Relaxed structures: P21/c Ag2SiS3(001) on P4/nmm BaZrN2(001)

2 cells of Ag2SiS3(001) on 5 of BaZrN2(001), with [1-10] along [120]; the film is strained by −0.1% and −0.4% in the plane and +0.4% along its normal. The learned potential PET-MAD placed the film on the substrate, for up to three pairs of terminations. DFT then relaxed up to 6 Å on each side of the interface, with the rest of the substrate held and the rest of the film rigid, and the same atoms of each slab alone.

The interface (32 Ag, 30 Ba, 60 N, 48 S, 16 Si and 30 Zr atoms), relaxed in r2SCAN+rVV10:
216
Lattice="4.1627 8.3253 0 -8.3253 4.1627 0 0 0 60.48" pbc="T T F"
Ba -4.155 2.078 6.869
Ba 0.007 2.078 6.869
Ba -4.155 6.241 6.869
Ba 0.008 6.241 6.869
Ba -4.155 10.404 6.869
N -6.248 4.157 7.217
N -2.086 4.157 7.217
N 2.077 4.157 7.217
N -2.085 8.32 7.217
N 2.077 8.32 7.217
Zr -6.243 4.161 9.193
Zr -2.081 4.161 9.193
Zr -6.243 8.323 9.193
Zr -2.081 8.323 9.193
Zr 2.082 8.323 9.193
N -2.082 2.079 9.93
N -4.16 4.159 9.927
N 0.002 4.159 9.927
N -6.244 6.242 9.93
N -2.082 6.242 9.93
N 2.081 6.242 9.93
N -4.16 8.322 9.927
N 0.002 8.322 9.927
N -2.082 10.404 9.93
N -4.16 12.485 9.927
Zr -4.163 2.081 10.65
Zr 0 2.081 10.65
Zr -4.163 6.244 10.65
Zr 0 6.244 10.65
Zr -4.163 10.406 10.65
N -4.163 2.081 12.64
N 0 2.081 12.64
N -4.163 6.244 12.64
N 0 6.244 12.64
N -4.163 10.407 12.64
Ba -6.244 4.163 12.822
Ba -2.081 4.163 12.822
Ba 2.081 4.163 12.822
Ba -2.081 8.325 12.822
Ba 2.081 8.325 12.822
Ba -4.163 2.081 15.367
Ba 0 2.081 15.367
Ba -4.163 6.244 15.367
Ba 0 6.244 15.367
Ba -4.163 10.407 15.367
N -6.244 4.163 15.55
N -2.081 4.163 15.55
N 2.081 4.163 15.55
N -2.081 8.325 15.55
N 2.081 8.325 15.55
Zr -6.244 4.163 17.542
Zr -2.081 4.163 17.542
Zr 2.081 4.163 17.542
Zr -2.081 8.325 17.542
Zr 2.081 8.325 17.542
N 0 0 18.276
N -2.081 2.081 18.276
N -4.163 4.163 18.276
N 0 4.163 18.276
N -6.244 6.244 18.276
N -2.081 6.244 18.276
N 2.081 6.244 18.276
N -4.163 8.325 18.276
N 0 8.325 18.276
N -2.081 10.407 18.276
Zr -4.163 2.081 19.01
Zr 0 2.081 19.01
Zr -4.163 6.244 19.01
Zr 0 6.244 19.01
Zr -4.163 10.407 19.01
N -4.163 2.081 21.001
N 0 2.081 21.001
N -4.163 6.244 21.001
N 0 6.244 21.001
N -4.163 10.407 21.001
Ba -6.244 4.163 21.184
Ba -2.081 4.163 21.184
Ba 2.081 4.163 21.184
Ba -2.081 8.325 21.184
Ba 2.081 8.325 21.184
Ba -4.163 2.081 23.729
Ba 0 2.081 23.729
Ba -4.163 6.244 23.729
Ba 0 6.244 23.729
Ba -4.163 10.407 23.729
N -6.244 4.163 23.912
N -2.081 4.163 23.912
N 2.081 4.163 23.912
N -2.081 8.325 23.912
N 2.081 8.325 23.912
Zr -6.234 4.171 25.902
Zr -2.09 4.168 25.902
Zr 2.072 4.161 25.9
Zr -2.069 8.332 25.9
Zr 2.083 8.337 25.899
N 0.009 0.021 26.612
N -0.021 4.15 26.621
N -6.256 6.242 26.642
N -2.077 6.251 26.613
N 2.081 6.255 26.576
N -4.162 8.335 26.559
N 0.01 8.349 26.638
N -2.053 10.419 26.64
N -2.091 2.092 26.651
N -4.161 4.159 26.695
Zr 0.014 6.244 27.345
Zr -4.166 10.403 27.319
Zr -4.158 2.078 27.407
Zr -0.007 2.088 27.379
Zr -4.158 6.291 27.361
N -0.025 6.268 29.308
N -4.094 6.386 29.326
N -4.228 10.443 29.277
N -0.051 2.001 29.365
N -4.188 2.112 29.418
Ba -6.295 4.171 29.545
Ba -2.027 4.285 29.556
Ba 2.06 8.119 29.732
Ba -2.034 8.203 29.814
Ba -5.892 8.416 29.986
Ag 0.087 2.119 31.457
Ag -4.218 2.204 31.465
S 0.217 7.43 32.446
S -3.775 9.816 32.381
S -1.494 3.754 32.636
S -6.105 5.324 32.571
Ag -3.913 12.179 33.13
Ag -1.766 6.168 33.263
S -4.433 2.272 33.916
S 1.77 4.328 33.957
Si 0.477 8.515 34.189
Si -4.441 9.05 34.186
Si -2.326 2.823 34.29
Si -5.816 6.474 34.283
S -3.726 7.012 34.544
S 2.553 9.107 34.507
Ag -6.252 3.146 35.481
Ag 0.013 5.218 35.561
S -4.194 10.182 35.946
S -0.276 7.695 35.977
S -2.132 3.903 36.063
S -6.527 5.594 36.056
Ag -4.227 4.838 37.133
Ag 2.017 6.92 37.133
Ag -0.151 2.718 37.162
Ag -2.233 8.962 37.162
S -1.297 0.75 38.323
S -5.024 2.63 38.268
S 1.22 4.711 38.268
S -3.378 6.994 38.323
Ag -5.84 6.773 38.802
Ag 0.404 8.854 38.802
S -1.919 4.18 39.758
S -4 10.424 39.758
Si 0.092 4.953 40.02
Si -1.99 11.197 40.02
Si -2.478 6.266 40.064
Si 3.766 8.347 40.064
S -6.71 4.956 40.322
S -0.466 7.037 40.322
Ag -2.788 2.369 41.278
Ag -4.869 8.613 41.278
S 0.995 4.225 41.759
S -3.603 6.512 41.817
S 2.641 8.594 41.817
S -1.086 10.469 41.759
Ag -0.148 2.255 42.923
Ag -2.229 8.499 42.923
Ag -4.399 4.297 42.952
Ag 1.845 6.379 42.952
S -2.113 3.535 44.057
S -6.505 5.194 44.106
S -0.261 7.275 44.106
S -4.195 9.779 44.057
Ag -2.361 5.985 44.586
Ag 3.883 8.066 44.586
S 1.311 4.174 45.548
S -0.771 10.418 45.548
Si -2.844 2.652 45.814
Si -6.245 6.328 45.843
Si -0.001 8.409 45.843
Si -4.925 8.896 45.814
S -4.156 6.886 46.111
S 2.088 8.967 46.111
Ag -0.482 5.069 47.073
Ag -2.564 11.313 47.073
S -2.586 3.782 47.554
S -6.979 5.441 47.597
S -0.735 7.522 47.597
S -4.668 10.026 47.554
Ag -0.614 2.564 48.737
Ag -4.689 4.684 48.709
Ag 1.555 6.766 48.709
Ag -2.695 8.808 48.737
S 0.76 4.57 49.845
S -1.321 10.814 49.845
S -3.833 6.839 49.94
S 2.411 8.92 49.94
Ag -6.313 6.609 50.234
Ag -0.069 8.69 50.234
S -2.333 4.046 51.368
S -4.414 10.29 51.368
Si -0.335 4.838 51.618
Si -2.417 11.082 51.618
Si -2.918 6.119 51.691
Si 3.326 8.2 51.691
S -7.155 4.851 51.827
S -0.911 6.933 51.827
Ag -3.299 1.985 52.608
Ag -5.38 8.229 52.608
S 0.552 4.15 53.388
S -1.529 10.394 53.388
S -3.844 6.476 53.533
S 2.4 8.557 53.533
Ag -4.851 4.319 53.617
Ag 1.393 6.401 53.617

The strained slab of P21/c Ag2SiS3(001) alone (32 Ag, 48 S and 16 Si atoms), relaxed in r2SCAN+rVV10:
96
Lattice="4.1627 8.3253 0 -8.3253 4.1627 0 0 0 34.56" pbc="T T F"
Ag 0.193 2.557 6.574
Ag -1.888 8.801 6.574
S -1.89 3.718 6.696
S -3.972 9.962 6.697
S -6.09 5.431 6.832
S 0.153 7.512 6.832
Ag -1.756 6.048 7.599
Ag -3.837 12.292 7.598
S -4.529 2.302 8.382
S 1.714 4.384 8.383
Si -2.434 2.874 8.534
Si -4.515 9.118 8.534
Si -5.821 6.521 8.603
Si 0.423 8.602 8.603
S -1.663 0.857 8.861
S -3.744 7.101 8.862
Ag -6.255 3.187 9.962
Ag -0.012 5.269 9.962
S -2.142 3.99 10.291
S -4.223 10.234 10.291
S -6.539 5.645 10.379
S -0.295 7.726 10.379
Ag -0.162 2.765 11.503
Ag -4.237 4.886 11.475
Ag 2.007 6.968 11.475
Ag -2.243 9.01 11.503
S -5.035 2.677 12.609
S 1.209 4.759 12.609
S -1.308 0.798 12.664
S -3.389 7.042 12.664
Ag -5.851 6.821 13.143
Ag 0.393 8.902 13.143
S -1.929 4.228 14.099
S -4.011 10.472 14.099
Si 0.081 5 14.361
Si -2.489 6.313 14.405
Si 3.755 8.395 14.405
Si -2.001 11.244 14.361
S -6.721 5.004 14.663
S -0.476 7.085 14.663
Ag -2.799 2.416 15.619
Ag -4.88 8.66 15.619
S 0.985 4.273 16.1
S -1.097 10.517 16.1
S -3.613 6.56 16.158
S 2.631 8.642 16.158
Ag -0.159 2.303 17.265
Ag -4.41 4.345 17.293
Ag 1.835 6.427 17.293
Ag -2.24 8.547 17.265
S -2.124 3.583 18.398
S -6.515 5.242 18.447
S -0.271 7.323 18.447
S -4.205 9.827 18.398
Ag -2.372 6.033 18.927
Ag 3.872 8.114 18.927
S 1.3 4.222 19.889
S -0.781 10.466 19.889
Si -2.854 2.7 20.155
Si -6.256 6.376 20.184
Si -0.012 8.457 20.184
Si -4.936 8.944 20.155
S -4.167 6.933 20.452
S 2.078 9.015 20.452
Ag -0.493 5.117 21.414
Ag -2.574 11.361 21.414
S -2.597 3.83 21.895
S -6.99 5.489 21.938
S -0.746 7.57 21.938
S -4.678 10.074 21.895
Ag -4.7 4.732 23.05
Ag 1.544 6.814 23.05
Ag -0.624 2.611 23.078
Ag -2.706 8.855 23.078
S 0.75 4.618 24.186
S -1.332 10.862 24.186
S -3.844 6.887 24.281
S 2.4 8.968 24.281
Ag -6.324 6.657 24.575
Ag -0.08 8.738 24.575
S -2.343 4.094 25.709
S -4.425 10.338 25.709
Si -0.346 4.886 25.959
Si -2.929 6.167 26.032
Si 3.315 8.248 26.032
Si -2.427 11.13 25.959
S -7.166 4.899 26.168
S -0.922 6.981 26.168
Ag -3.31 2.033 26.949
Ag -5.391 8.277 26.949
S 0.542 4.198 27.729
S -1.54 10.442 27.729
S -3.855 6.523 27.874
S 2.389 8.605 27.874
Ag -4.862 4.367 27.958
Ag 1.382 6.449 27.958

The interface (32 Ag, 30 Ba, 60 N, 48 S, 16 Si and 30 Zr atoms), relaxed in r2SCAN+rVV10:
216
Lattice="4.1627 8.3253 0 -8.3253 4.1627 0 0 0 60.48" pbc="T T F"
Ba -4.155 2.078 6.867
Ba 0.007 2.078 6.867
Ba -4.155 6.241 6.867
Ba 0.008 6.241 6.867
Ba -4.155 10.404 6.867
N -6.248 4.157 7.215
N -2.086 4.157 7.215
N 2.077 4.157 7.215
N -2.085 8.32 7.215
N 2.077 8.32 7.215
Zr -6.243 4.161 9.191
Zr -2.081 4.161 9.191
Zr -6.243 8.323 9.191
Zr -2.081 8.323 9.191
Zr 2.082 8.323 9.191
N -2.082 2.079 9.928
N -4.16 4.159 9.925
N 0.002 4.159 9.925
N -6.244 6.242 9.928
N -2.082 6.242 9.928
N 2.081 6.242 9.928
N -4.16 8.322 9.925
N 0.002 8.322 9.925
N -2.082 10.404 9.928
N -4.16 12.485 9.925
Zr -4.163 2.081 10.648
Zr 0 2.081 10.648
Zr -4.163 6.244 10.648
Zr 0 6.244 10.648
Zr -4.163 10.406 10.648
N -4.163 2.081 12.638
N 0 2.081 12.638
N -4.163 6.244 12.638
N 0 6.244 12.638
N -4.163 10.407 12.638
Ba -6.244 4.163 12.82
Ba -2.081 4.163 12.82
Ba 2.081 4.163 12.82
Ba -2.081 8.325 12.82
Ba 2.081 8.325 12.82
Ba -4.163 2.081 15.365
Ba 0 2.081 15.365
Ba -4.163 6.244 15.365
Ba 0 6.244 15.365
Ba -4.163 10.407 15.365
N -6.244 4.163 15.548
N -2.081 4.163 15.548
N 2.081 4.163 15.548
N -2.081 8.325 15.548
N 2.081 8.325 15.548
Zr -6.244 4.163 17.54
Zr -2.081 4.163 17.54
Zr 2.081 4.163 17.54
Zr -2.081 8.325 17.54
Zr 2.081 8.325 17.54
N 0 0 18.274
N -2.081 2.081 18.274
N -4.163 4.163 18.274
N 0 4.163 18.274
N -6.244 6.244 18.274
N -2.081 6.244 18.274
N 2.081 6.244 18.274
N -4.163 8.325 18.274
N 0 8.325 18.274
N -2.081 10.407 18.274
Zr -4.163 2.081 19.008
Zr 0 2.081 19.008
Zr -4.163 6.244 19.008
Zr 0 6.244 19.008
Zr -4.163 10.407 19.008
N -4.163 2.081 20.999
N 0 2.081 20.999
N -4.163 6.244 20.999
N 0 6.244 20.999
N -4.163 10.407 20.999
Ba -6.244 4.163 21.182
Ba -2.081 4.163 21.182
Ba 2.081 4.163 21.182
Ba -2.081 8.325 21.182
Ba 2.081 8.325 21.182
Ba -4.163 2.081 23.727
Ba 0 2.081 23.727
Ba -4.163 6.244 23.727
Ba 0 6.244 23.727
Ba -4.163 10.407 23.727
N -6.244 4.163 23.91
N -2.081 4.163 23.91
N 2.081 4.163 23.91
N -2.081 8.325 23.91
N 2.081 8.325 23.91
Zr -6.245 4.153 25.899
Zr -2.092 4.157 25.899
Zr -6.234 8.328 25.898
Zr -2.07 8.322 25.9
Zr 2.074 8.319 25.902
N -2.108 2.07 26.639
N -4.172 4.141 26.636
N 0 4.155 26.556
N -6.242 6.235 26.573
N -2.083 6.239 26.607
N 2.095 6.247 26.639
N -4.141 8.34 26.612
N -2.069 10.398 26.647
N -4.17 12.469 26.614
N 0.001 8.331 26.691
Zr 0.006 2.088 27.32
Zr -4.174 6.247 27.341
Zr -4.166 2.087 27.407
Zr -0.004 6.2 27.357
Zr -4.152 10.399 27.378
N 0.069 2.059 29.276
N -0.066 6.11 29.32
N -4.144 6.237 29.301
N 0.028 10.378 29.415
N -4.118 10.475 29.361
Ba 2.131 8.308 29.535
Ba -2.127 8.197 29.572
Ba -6.212 4.374 29.732
Ba -2.098 4.272 29.82
Ba 1.766 4.076 29.982
Ag 0.069 10.294 31.465
Ag -4.206 10.381 31.461
S -0.349 2.695 32.402
S -4.346 5.096 32.403
S 1.966 7.216 32.528
S -2.611 8.79 32.66
Ag -0.211 0.325 33.133
Ag -2.377 6.364 33.253
S -3.838 1.951 33.92
S -5.89 8.221 33.934
Si 0.327 3.495 34.19
Si -4.588 4.039 34.168
Si 1.691 6.078 34.252
Si -1.777 9.733 34.313
S -6.665 3.442 34.515
S -0.398 5.529 34.52
Ag -2.01 1.077 35.493
Ag -4.14 7.352 35.551
S -3.843 4.867 35.945
S 0.093 2.366 35.96
S 2.395 6.943 36.021
S -1.977 8.621 36.074
Ag -1.874 3.729 37.129
Ag -3.955 9.973 37.129
Ag -6.015 5.717 37.156
Ag 0.229 7.799 37.156
S -3.162 1.766 38.263
S -6.902 3.62 38.318
S -0.658 5.701 38.318
S -5.243 8.01 38.263
Ag 0.642 3.599 38.797
Ag -1.439 9.843 38.797
S -3.785 5.181 39.753
S 2.459 7.262 39.753
Si -4.373 7.253 40.015
Si 1.871 9.334 40.015
Si -1.781 5.985 40.059
Si -3.862 12.229 40.059
S -0.289 1.814 40.317
S -2.371 8.058 40.317
Ag -4.713 3.398 41.273
Ag 1.531 5.48 41.273
S -0.909 5.233 41.812
S -5.497 7.539 41.754
S 0.747 9.621 41.754
S -2.99 11.477 41.812
Ag -2.203 3.267 42.947
Ag -6.387 5.442 42.919
Ag -0.143 7.524 42.919
Ag -4.285 9.511 42.947
S -0.223 2.12 44.101
S -4.184 4.638 44.052
S 2.06 6.72 44.052
S -2.304 8.364 44.101
Ag -2.076 5.91 44.581
Ag -4.157 12.154 44.581
S -5.727 7.761 45.543
S 0.517 9.842 45.543
Si 0.529 3.009 45.838
Si -4.453 3.524 45.809
Si 1.791 5.605 45.809
Si -1.552 9.253 45.838
S -0.278 5.014 46.106
S -2.36 11.258 46.106
Ag -3.935 6.863 47.068
Ag 2.309 8.945 47.068
S -3.703 4.408 47.549
S 2.541 6.489 47.549
S 0.26 1.889 47.592
S -1.821 8.133 47.592
Ag -1.719 3.267 48.704
Ag -5.861 5.255 48.731
Ag 0.383 7.336 48.731
Ag -3.801 9.511 48.704
S -0.502 5.242 49.876
S -5.069 7.548 49.904
S 1.175 9.629 49.904
S -2.583 11.486 49.876
Ag 0.796 3.132 50.231
Ag -1.286 9.376 50.231
S -3.593 4.748 51.375
S 2.651 6.829 51.375
Si -1.589 5.527 51.648
Si -3.67 11.771 51.648
Si -4.16 6.824 51.66
Si 2.084 8.906 51.66
S -0.077 1.387 51.821
S -2.159 7.631 51.821
Ag -4.595 2.7 52.616
Ag 1.65 4.781 52.616
S -0.733 4.873 53.446
S -2.815 11.117 53.446
S -5.115 7.202 53.483
S 1.129 9.283 53.483
Ag -6.109 5.04 53.617
Ag 0.135 7.122 53.617

The strained slab of P21/c Ag2SiS3(001) alone (32 Ag, 48 S and 16 Si atoms), relaxed in r2SCAN+rVV10:
96
Lattice="4.1627 8.3253 0 -8.3253 4.1627 0 0 0 34.56" pbc="T T F"
Ag -2.219 3.726 6.566
Ag -4.3 9.97 6.566
S -0.141 2.563 6.742
S -2.222 8.807 6.742
S -4.271 5.009 6.776
S 1.973 7.09 6.776
Ag -0.293 0.224 7.592
Ag -2.374 6.468 7.592
S -3.744 1.925 8.388
S -5.825 8.169 8.388
Si 0.409 3.439 8.563
Si -4.534 3.957 8.571
Si 1.71 6.039 8.571
Si -1.673 9.683 8.563
S -6.612 3.372 8.856
S -0.368 5.453 8.856
Ag -2.004 1.06 9.962
Ag -4.085 7.304 9.962
S 0.123 2.322 10.329
S -3.832 4.836 10.343
S 2.412 6.918 10.343
S -1.958 8.566 10.329
Ag -1.869 3.687 11.479
Ag -6.01 5.675 11.507
Ag 0.234 7.756 11.507
Ag -3.95 9.931 11.479
S -3.157 1.724 12.613
S -5.238 7.968 12.613
S -6.897 3.578 12.668
S -0.653 5.659 12.668
Ag 0.647 3.557 13.147
Ag -1.434 9.801 13.147
S -3.78 5.139 14.103
S 2.464 7.22 14.103
Si -1.776 5.942 14.409
Si -4.368 7.21 14.365
Si 1.876 9.292 14.365
Si -3.858 12.186 14.409
S -0.285 1.771 14.667
S -2.366 8.015 14.667
Ag -4.708 3.356 15.623
Ag 1.536 5.438 15.623
S -5.492 7.497 16.104
S 0.752 9.578 16.104
S -0.904 5.191 16.162
S -2.985 11.435 16.162
Ag -2.198 3.225 17.297
Ag -6.382 5.4 17.268
Ag -0.138 7.482 17.268
Ag -4.28 9.469 17.297
S -4.179 4.596 18.402
S 2.065 6.677 18.402
S -0.218 2.078 18.451
S -2.299 8.322 18.451
Ag -2.071 5.867 18.931
Ag -4.152 12.112 18.931
S -5.722 7.719 19.893
S 0.522 9.8 19.893
Si 0.534 2.966 20.188
Si -4.448 3.482 20.159
Si 1.796 5.563 20.159
Si -1.547 9.21 20.188
S -0.273 4.972 20.456
S -2.355 11.216 20.456
Ag -3.93 6.821 21.418
Ag 2.314 8.903 21.418
S 0.265 1.847 21.942
S -3.698 4.365 21.899
S 2.546 6.447 21.899
S -1.816 8.091 21.942
Ag -1.714 3.225 23.054
Ag -5.856 5.213 23.081
Ag 0.388 7.294 23.081
Ag -3.796 9.469 23.054
S -0.497 5.2 24.226
S -2.578 11.444 24.226
S -5.064 7.505 24.254
S 1.18 9.587 24.254
Ag 0.801 3.089 24.581
Ag -1.281 9.333 24.581
S -3.588 4.706 25.725
S 2.656 6.787 25.725
Si -1.584 5.485 25.998
Si -4.155 6.782 26.009
Si 2.089 8.864 26.009
Si -3.665 11.729 25.998
S -0.072 1.345 26.171
S -2.154 7.589 26.171
Ag -4.59 2.657 26.966
Ag 1.655 4.739 26.966
S -0.728 4.83 27.796
S -5.11 7.159 27.833
S 1.134 9.241 27.833
S -2.81 11.075 27.796
Ag -6.104 4.998 27.967
Ag 0.14 7.079 27.967
